Relaxed structures from a DFT study of gaseous HfCl(OH)2; name: chlorodihydroxohafnium

They can include metastable forms and fragments. An ion may have rearranged or come apart. Learned potentials proposed many of the starting structures.

The neutral form of HfCl(OH)2 (1 Cl, 2 H, 1 Hf and 2 O atoms, doublet), relaxed in ωB97X-D3(BJ):
6
pbc="F F F"
Hf -0.31 0.287 0.079
Cl -1.995 1.888 0.529
O 0.338 -0.836 1.49
H 0.725 -1.436 2.12
O 0.41 0.123 -1.688
H 0.831 -0.026 -2.53

The cation of HfCl(OH)2 (1 Cl, 2 H, 1 Hf and 2 O atoms, charge +1, singlet), relaxed in ωB97X-D3(BJ):
6
pbc="F F F"
Hf -0.689 -0.092 -0.041
Cl -1.666 1.896 0.528
O 0.242 -0.863 1.376
H 0.857 -1.143 2.059
O 0.306 0.033 -1.611
H 0.949 0.169 -2.311

The anion of HfCl(OH)2 (1 Cl, 2 H, 1 Hf and 2 O atoms, charge -1, singlet), relaxed in ωB97X-D3(BJ):
6
pbc="F F F"
Hf -0.286 0.276 0.096
Cl -1.545 2.203 0.879
O -0.222 -1.395 1.154
H 0.628 -1.496 1.608
O 0.241 0.114 -1.804
H 1.184 0.298 -1.934
